Relaxed crystal structures

MgSn2Sb2 (P63/mmc), relaxed in r2SCAN+rVV10:
{"group": "P6_3/mmc", "cell": {"a": 4.227, "c": 18.335}, "sites": [["Mg", "2c", "1/3", "2/3", 0.25], ["Sn", "4f", "1/3", "2/3", 0.5581], ["Sb", "4e", 0, 0, 0.1477]]}

MgSn2Sb2 (I41/amd), relaxed in r2SCAN+rVV10:
{"group": "I4_1/amd", "origin": 1, "cell": {"a": 4.613, "c": 32.439}, "sites": [["Mg", "4a", 0, 0, 0], ["Sb", "8e", 0, 0, 0.2015], ["Sn", "8e", 0, 0, 0.4001]]}

MgSn2Sb2 (C2), no spin, relaxed in r2SCAN+rVV10:
{"group": "C2", "cell": {"a": 13.015, "b": 13.042, "c": 16.538, "beta": 101.36}, "sites": [["Mg", "4c", 0.0487, 0, 0.1974], ["Mg", "4c", 0.0969, 0.7452, 0.3974], ["Mg", "4c", 0.1036, 0.2534, 0.4029], ["Mg", "4c", 0.2006, 0.249, 0.8063], ["Sn", "2a", 0, 0.2471, 0], ["Sn", "2a", 0, 0.7512, 0], ["Sn", "4c", 0.0526, 0.4992, 0.2064], ["Sn", "4c", 0.0975, 0.6252, 0.896], ["Sn", "4c", 0.1476, 0.502, 0.6014], ["Sn", "4c", 0.1494, 0.374, 0.1025], ["Sn", "4c", 0.1518, 0.9966, 0.5969], ["Sn", "4c", 0.1993, 0.7502, 0.7956], ["Sn", "4c", 0.2489, 0.999, 0.0012], ["Sb", "2b", 0, 0.1262, 0.5], ["Sb", "2b", 0, 0.6272, 0.5], ["Sb", "4c", 0.0481, 0.8758, 0.6985], ["Sb", "4c", 0.0519, 0.3687, 0.6997], ["Sb", "4c", 0.0994, 0.124, 0.8996], ["Sb", "4c", 0.1491, 0.8738, 0.1021], ["Sb", "4c", 0.1968, 0.1253, 0.3013], ["Sb", "4c", 0.2055, 0.6282, 0.3004], ["Sb", "4c", 0.248, 0.8723, 0.4932]]}

MgSn2Sb2 (C2), relaxed in r2SCAN+rVV10:
{"group": "C2", "cell": {"a": 14.563, "b": 19.52, "c": 10.296, "beta": 135.16}, "sites": [["Mg", "2a", 0, 0, 0], ["Mg", "2a", 0, 0.3396, 0], ["Sn", "2a", 0, 0.6685, 0], ["Mg", "4c", 0.307, 0.1733, 0.4064], ["Mg", "4c", 0.7947, 0.0075, 0.3871], ["Sn", "4c", 0.5924, 0.3417, 0.7964], ["Sn", "4c", 0.8868, 0.5086, 0.1857], ["Sn", "4c", 0.0976, 0.1747, 0.7936], ["Sn", "4c", 0.3042, 0.8384, 0.4073], ["Sb", "2b", 0, 0.7588, 0.5], ["Sb", "2b", 0, 0.0881, 0.5], ["Sn", "2b", 0, 0.4272, 0.5], ["Sb", "4c", 0.189, 0.0918, 0.0928], ["Sb", "4c", 0.7968, 0.4214, 0.8982], ["Sb", "4c", 0.0968, 0.5866, 0.3009], ["Sb", "4c", 0.3968, 0.754, 0.7025], ["Sb", "4c", 0.6104, 0.4257, 0.3141], ["Sn", "4c", 0.3026, 0.2559, 0.9004]]}

MgSn2Sb2 (P-3m1), relaxed in r2SCAN+rVV10:
{"group": "P-3m1", "cell": {"a": 4.434, "c": 106.795}, "sites": [["Mg", "1a", 0, 0, 0], ["Sb", "2d", "1/3", "2/3", 0.0155], ["Mg", "2d", "2/3", "1/3", 0.0254], ["Mg", "2d", "1/3", "2/3", 0.0431], ["Sb", "2d", "2/3", "1/3", 0.053], ["Mg", "2c", 0, 0, 0.0685], ["Sb", "2d", "1/3", "2/3", 0.0841], ["Mg", "2d", "2/3", "1/3", 0.094], ["Mg", "2d", "1/3", "2/3", 0.1117], ["Sb", "2d", "2/3", "1/3", 0.1216], ["Mg", "2c", 0, 0, 0.1367], ["Sb", "2d", "1/3", "2/3", 0.153], ["Sn", "2d", "2/3", "1/3", 0.1675], ["Sn", "2c", 0, 0, 0.1862], ["Sb", "2d", "1/3", "2/3", 0.2006], ["Sn", "2d", "2/3", "1/3", 0.2175], ["Sb", "2c", 0, 0, 0.234], ["Sn", "2d", "1/3", "2/3", 0.2486], ["Sn", "2d", "2/3", "1/3", 0.267], ["Sb", "2c", 0, 0, 0.2814], ["Sn", "2d", "1/3", "2/3", 0.2983], ["Sb", "2d", "2/3", "1/3", 0.3148], ["Sn", "2c", 0, 0, 0.3295], ["Sn", "2d", "1/3", "2/3", 0.3476], ["Sb", "2d", "2/3", "1/3", 0.3622], ["Sn", "2c", 0, 0, 0.379], ["Sb", "2d", "1/3", "2/3", 0.3956], ["Sn", "2d", "2/3", "1/3", 0.4102], ["Sn", "2c", 0, 0, 0.4283], ["Sb", "2d", "1/3", "2/3", 0.443], ["Sn", "2d", "2/3", "1/3", 0.4596], ["Sb", "2c", 0, 0, 0.4763], ["Sn", "2d", "1/3", "2/3", 0.4909]]}

MgSn2Sb2 (C2), relaxed in r2SCAN+rVV10:
{"group": "C2", "cell": {"a": 13.051, "b": 13.06, "c": 32.304, "beta": 90}, "sites": [["Sb", "2a", 0, 0.8734, 0], ["Sb", "2a", 0, 0.375, 0], ["Sb", "4c", 0.2494, 0.1248, 0.0008], ["Mg", "4c", 0.3749, 0.749, 0.0494], ["Mg", "4c", 0.3751, 0.25, 0.0501], ["Sn", "4c", 0.1241, -0.0015, 0.0502], ["Sn", "4c", 0.6259, 0.0005, 0.0496], ["Sb", "4c", -0.0012, 0.1244, 0.0996], ["Sb", "4c", 0.5015, 0.1262, 0.0995], ["Sb", "4c", 0.2491, 0.8722, 0.0995], ["Sb", "4c", 0.2506, 0.3753, 0.0996], ["Mg", "4c", 0.8749, -0.0003, 0.1498], ["Mg", "4c", 0.3751, -0.0007, 0.1469], ["Sn", "4c", 0.1252, 0.7493, 0.1511], ["Sn", "4c", 0.1248, 0.2497, 0.1491], ["Sb", "4c", -0.0016, 0.8758, 0.2005], ["Sb", "4c", 0.2516, 0.6231, 0.2008], ["Sb", "4c", 0.2524, 0.1229, 0.1973], ["Sb", "4c", 0.4976, 0.8763, 0.1976], ["Mg", "4c", 0.1277, 0.0035, 0.2482], ["Mg", "4c", 0.6223, -0.0045, 0.2484], ["Sn", "4c", 0.3774, 0.7519, 0.2495], ["Sn", "4c", 0.3726, 0.2471, 0.2493], ["Sb", "4c", -0.003, 0.1192, 0.2991], ["Sb", "4c", 0.503, 0.1245, 0.2986], ["Sb", "4c", 0.2467, 0.8747, 0.2986], ["Sb", "4c", 0.2533, 0.3796, 0.2991], ["Mg", "4c", 0.8754, -0.0008, 0.3527], ["Mg", "4c", 0.1249, 0.7496, 0.3508], ["Sn", "4c", 0.3748, -0.0003, 0.347], ["Sn", "4c", 0.1251, 0.2494, 0.346], ["Sb", "4c", 0.0026, 0.8755, 0.3991], ["Sb", "4c", 0.2477, 0.6232, 0.3988], ["Sn", "4c", 0.2485, 0.1236, 0.3978], ["Sn", "4c", 0.5013, 0.8754, 0.3976], ["Sn", "4c", 0.1249, -0.0008, 0.4505], ["Sn", "4c", 0.6252, -0.0002, 0.4501], ["Sn", "4c", 0.3741, 0.7485, 0.4486], ["Sn", "4c", 0.3759, 0.2503, 0.4489], ["Sn", "2b", 0, 0.1262, 0.5], ["Sn", "2b", 0, 0.6252, 0.5], ["Sn", "4c", 0.2507, 0.8732, 0.5]]}

MgSn2Sb2 (P1), relaxed in r2SCAN+rVV10:
{"group": "P1", "cell": {"a": 7.946, "b": 7.989, "c": 6.542, "alpha": 65.9, "beta": 65.72, "gamma": 80.73}, "sites": [["Mg", "1a", 0, 0, 0], ["Mg", "1a", 0.5991, 0.8169, 0.8073], ["Sn", "1a", 0.2062, 0.5945, 0.5946], ["Sn", "1a", 0.7936, 0.4064, 0.3802], ["Sn", "1a", 0.4047, 0.2113, 0.1794], ["Sb", "1a", 0.2937, 0.9045, 0.1551], ["Sb", "1a", 0.9073, 0.706, 0.933], ["Sn", "1a", 0.5111, 0.5227, 0.7357], ["Sb", "1a", 0.094, 0.297, 0.5415], ["Sb", "1a", 0.6973, 0.0971, 0.3451]]}

MgSn2Sb2 (P-3m1), relaxed in r2SCAN+rVV10:
{"group": "P-3m1", "cell": {"a": 4.185, "c": 9.435}, "sites": [["Mg", "1a", 0, 0, 0], ["Sn", "2d", "1/3", "2/3", 0.3674], ["Sb", "2d", "1/3", "2/3", 0.8098]]}

MgSn2Sb2 (P-3m1), no spin, relaxed in r2SCAN+rVV10:
{"group": "P-3m1", "cell": {"a": 4.186, "c": 9.44}, "sites": [["Mg", "1a", 0, 0, 0], ["Sn", "2d", "1/3", "2/3", 0.3671], ["Sb", "2d", "1/3", "2/3", 0.8098]]}

MgSn2Sb2 (P-3m1), no spin, relaxed in r2SCAN+rVV10:
{"group": "P-3m1", "cell": {"a": 4.494, "c": 114.209}, "sites": [["Mg", "1a", 0, 0, 0], ["Sb", "2d", "1/3", "2/3", 0.0145], ["Mg", "2d", "2/3", "1/3", 0.0235], ["Mg", "2d", "1/3", "2/3", 0.0402], ["Sb", "2d", "2/3", "1/3", 0.0492], ["Mg", "2c", 0, 0, 0.0636], ["Sb", "2d", "1/3", "2/3", 0.0781], ["Mg", "2d", "2/3", "1/3", 0.0871], ["Mg", "2d", "1/3", "2/3", 0.1038], ["Sb", "2d", "2/3", "1/3", 0.1129], ["Mg", "2c", 0, 0, 0.1269], ["Sb", "2d", "1/3", "2/3", 0.1418], ["Sn", "2d", "2/3", "1/3", 0.1549], ["Sb", "2c", 0, 0, 0.1737], ["Sn", "2d", "1/3", "2/3", 0.1849], ["Sn", "2d", "1/3", "2/3", 0.2097], ["Sb", "2d", "2/3", "1/3", 0.2206], ["Sb", "2c", 0, 0, 0.2414], ["Sn", "2d", "1/3", "2/3", 0.2523], ["Sn", "2d", "1/3", "2/3", 0.277], ["Sn", "2d", "2/3", "1/3", 0.2858], ["Sn", "2d", "2/3", "1/3", 0.3105], ["Sb", "2c", 0, 0, 0.3215], ["Sb", "2d", "1/3", "2/3", 0.3422], ["Sn", "2d", "2/3", "1/3", 0.3531], ["Sn", "2d", "2/3", "1/3", 0.3779], ["Sb", "2c", 0, 0, 0.3888], ["Sb", "2d", "1/3", "2/3", 0.4096], ["Sn", "2d", "2/3", "1/3", 0.4205], ["Sn", "2d", "2/3", "1/3", 0.4452], ["Sn", "2c", 0, 0, 0.454], ["Sn", "2c", 0, 0, 0.4787], ["Sb", "2d", "1/3", "2/3", 0.4896]]}

MgSn2Sb2 (C2), relaxed in r2SCAN:
{"group": "C2", "cell": {"a": 14.63, "b": 19.611, "c": 10.344, "beta": 135.15}, "sites": [["Mg", "2a", 0, 0, 0], ["Mg", "2a", 0, 0.3392, 0], ["Sn", "2a", 0, 0.6684, 0], ["Mg", "4c", 0.3067, 0.1732, 0.4062], ["Mg", "4c", 0.7949, 0.0071, 0.3878], ["Sn", "4c", 0.5929, 0.3414, 0.7964], ["Sn", "4c", 0.8875, 0.5083, 0.186], ["Sn", "4c", 0.0974, 0.1742, 0.7935], ["Sn", "4c", 0.3037, 0.8381, 0.4068], ["Sb", "2b", 0, 0.7585, 0.5], ["Sb", "2b", 0, 0.0878, 0.5], ["Sn", "2b", 0, 0.4268, 0.5], ["Sb", "4c", 0.1897, 0.0914, 0.0931], ["Sb", "4c", 0.7969, 0.4214, 0.8982], ["Sb", "4c", 0.097, 0.5866, 0.3008], ["Sb", "4c", 0.3971, 0.7539, 0.7024], ["Sb", "4c", 0.6097, 0.4252, 0.3133], ["Sn", "4c", 0.3024, 0.2556, 0.9004]]}

MgSn2Sb2 (R-3m), relaxed in r2SCAN+rVV10:
{"group": "R-3m", "cell": {"a": 4.422, "c": 99.534}, "sites": [["Mg", "6c", 0, 0, 0.0363], ["Mg", "6c", 0, 0, 0.3239], ["Sn", "6c", 0, 0, 0.0695], ["Sn", "6c", 0, 0, 0.1233], ["Sn", "6c", 0, 0, 0.1764], ["Sn", "6c", 0, 0, 0.4231], ["Sb", "6c", 0, 0, 0.2282], ["Sb", "6c", 0, 0, 0.2797], ["Sb", "6c", 0, 0, 0.3536], ["Sb", "6c", 0, 0, 0.4745]]}
